Relaxed structures: ZnS0.25Se0.5625Te0.1875/Zn0.5Cd0.5S0.9375Te0.0625 on ZnSe(110)

Each layer is strained to the substrate's lattice, and an alloy is one quasirandom cell.

Bulk ZnS0.25Se0.5625Te0.1875, strained in its (110) plane (4 S, 9 Se, 3 Te and 16 Zn atoms), relaxed in r2SCAN+rVV10:
32
Lattice="7.9861 0 0 0 11.294 0 0 0 8.0254" pbc="T T T"
S 2.01 4.22 1.039
Te 5.979 4.215 1.035
Zn 0.148 5.648 1.011
Se 2.006 9.898 1.035
Te 5.985 9.898 1.021
Zn 0.099 0.103 1.076
Zn 3.9 0.113 1.073
Zn 3.848 5.7 1.071
S 0.07 1.401 3.023
S 3.935 1.409 3.021
Zn 6.001 2.555 3.01
Zn 2 2.804 2.963
Se 0.045 7.073 3.009
S 3.93 7.064 3.009
Zn 2.053 8.467 3.012
Zn 5.913 8.338 3.076
Zn 0.026 0.023 4.946
Zn 3.889 5.745 4.947
Zn 3.966 0.045 4.95
Se 2.011 4.209 4.987
Te 5.979 4.216 4.988
Zn 0.105 5.693 5.011
Se 2.006 9.895 4.987
Se 5.978 9.9 4.978
Zn 5.984 8.416 6.931
Se 0.069 1.397 7.012
Se 3.915 1.393 7.014
Zn 5.976 2.661 7.025
Se 0.057 7.073 7.024
Se 3.939 7.062 7.021
Zn 2.006 8.554 7.023
Zn 2.003 2.929 7.08

Bulk Zn0.5Cd0.5S0.9375Te0.0625, strained in its (110) plane (8 Cd, 15 S, 1 Te and 8 Zn atoms), relaxed in r2SCAN+rVV10:
32
Lattice="7.9861 0 0 0 11.294 0 0 0 7.9898" pbc="T T T"
Zn 3.792 0.212 0.948
S 6.111 4.23 0.872
S 1.992 10.025 0.863
Zn 0.176 0.185 0.956
S 1.87 4.096 0.993
Zn 0.044 5.568 0.953
Cd 3.948 5.564 0.956
Te 5.97 10.128 1.012
S 3.85 1.468 2.899
Cd 6.041 2.754 2.943
S 0.058 6.872 2.891
S 0.152 1.325 3.02
Zn 1.951 2.794 2.967
S 3.949 7.009 3.024
Cd 1.954 8.568 2.95
Cd 6.045 8.378 3.106
Zn 0.051 0.069 5.041
Cd 3.957 0.079 5.035
S 1.984 3.956 4.992
Cd 3.927 5.528 5.05
Cd 0.054 5.553 5.043
S 6.116 10.044 5
S 5.989 4.08 5.11
S 1.878 9.904 5.111
Cd 6.038 8.384 6.903
S 0.021 1.456 6.972
Zn 1.952 2.795 7.014
Zn 6.03 2.772 7.037
S 3.838 7.154 6.975
Zn 1.96 8.548 7.016
S 3.969 1.595 7.084
S 0.169 7.021 7.102

A superlattice of the two layers (16 Cd, 38 S, 18 Se, 8 Te and 48 Zn atoms), relaxed in r2SCAN:
128
Lattice="7.9861 0 0 0 11.294 0 0 0 32.0304" pbc="T T T"
Te 5.984 4.272 0.937
Zn 0.102 0.191 1.022
S 2.005 4.205 1.004
Zn 0.183 5.674 1.004
Se 1.997 9.956 0.981
Zn 3.864 0.225 1.056
Zn 3.815 5.727 1.073
Te 5.965 10.038 1.135
Zn 5.989 2.644 2.95
S 0.059 1.476 2.988
S 3.922 1.489 3.025
Zn 1.987 2.868 2.962
Se 0.042 7.127 2.982
S 3.916 7.117 2.995
Zn 2.042 8.542 2.982
Zn 5.904 8.389 3.112
Zn 0.014 0.092 4.907
Zn 3.963 0.111 4.939
Zn 3.873 5.807 4.934
Se 1.994 4.278 4.977
Te 5.966 4.283 4.953
Zn 0.091 5.763 4.996
Se 1.997 9.964 4.961
Se 5.972 9.962 4.997
Zn 5.973 8.476 6.939
Se 0.053 1.463 6.98
Se 3.907 1.465 7
Zn 5.967 2.739 7.007
Se 0.047 7.139 7.01
Se 3.925 7.13 6.999
Zn 1.993 8.624 7.003
Zn 1.986 2.989 7.061
S 2.001 4.283 9.041
Zn 0.144 5.713 9.019
Se 1.996 9.972 9.043
Te 5.976 9.971 9.032
Zn 0.088 0.176 9.072
Zn 3.893 0.184 9.083
Te 5.974 4.279 9.061
Zn 3.841 5.76 9.062
S 0.056 1.479 11.018
S 3.926 1.481 11.029
Zn 1.988 2.871 10.966
Se 0.039 7.135 11.021
S 3.916 7.135 10.98
Zn 2.036 8.545 11.025
Zn 5.989 2.643 11.063
Zn 5.906 8.396 11.067
Zn 0.011 0.096 12.929
Zn 3.874 5.801 12.891
Se 5.979 9.968 12.948
Zn 3.969 0.118 12.956
Se 1.999 4.264 12.994
Zn 0.095 5.753 13.016
Se 1.994 9.97 13.011
Te 5.966 4.277 13.069
Se 3.941 7.18 14.904
Zn 6.016 8.471 14.883
Se 0.039 1.437 15.016
Se 3.952 1.489 15.014
Zn 1.972 2.923 15.061
Se 0.05 7.083 15.07
Zn 1.969 8.622 15.063
Zn 6.012 2.803 15.193
Zn 3.801 0.103 17.012
S 6.107 4.196 17.032
Zn 0.03 5.538 17.022
Cd 3.975 5.567 16.984
S 1.984 9.962 16.969
Te 5.974 9.999 16.951
Zn 0.158 0.096 17.073
S 1.888 4.106 17.08
S 3.857 1.386 18.941
Zn 1.965 2.727 19.016
S 0.059 6.821 18.968
Cd 1.964 8.491 19.04
S 0.157 1.258 19.106
Cd 6.041 2.672 19.05
S 3.963 6.955 19.095
Cd 6.052 8.338 19.116
S 6.126 9.978 21.037
Zn 0.061 0.002 21.127
Cd 3.965 0.013 21.095
S 1.998 3.883 21.051
Cd 0.063 5.481 21.105
Cd 3.934 5.47 21.118
S 5.995 4.02 21.189
S 1.889 9.84 21.189
Cd 6.049 8.324 22.954
S 0.036 1.389 23.053
Zn 1.969 2.73 23.08
Zn 6.041 2.703 23.096
S 3.851 7.081 23.059
Zn 1.973 8.472 23.08
S 3.982 1.52 23.152
S 0.178 6.952 23.162
S 6.124 4.173 24.906
S 2.005 9.949 24.919
Zn 0.192 0.109 25.025
Zn 3.803 0.135 25.01
Zn 0.062 5.501 25.008
S 1.889 4.03 25.054
Cd 3.964 5.51 25.054
Te 5.984 10.053 25.07
Cd 6.054 2.663 26.936
S 0.065 6.807 26.939
S 3.858 1.391 26.955
Zn 1.967 2.726 27.029
Cd 1.972 8.484 26.994
S 0.17 1.249 27.087
S 3.969 6.934 27.141
Cd 6.057 8.323 27.182
Cd 3.966 0.001 29.09
S 1.997 3.901 29.051
S 5.991 4.003 29.079
Cd 0.05 5.478 29.088
S 1.898 9.828 29.149
S 6.13 9.972 29.101
Zn 0.076 11.291 29.117
Cd 3.944 5.472 29.194
S 0.044 1.409 31.035
Zn 6.014 2.65 30.953
Cd 6.007 8.336 31.033
Zn 1.974 8.473 31.037
S 3.952 1.505 31.146
Zn 1.976 2.782 31.09
S 0.168 6.998 31.106
S 3.824 7.047 31.166
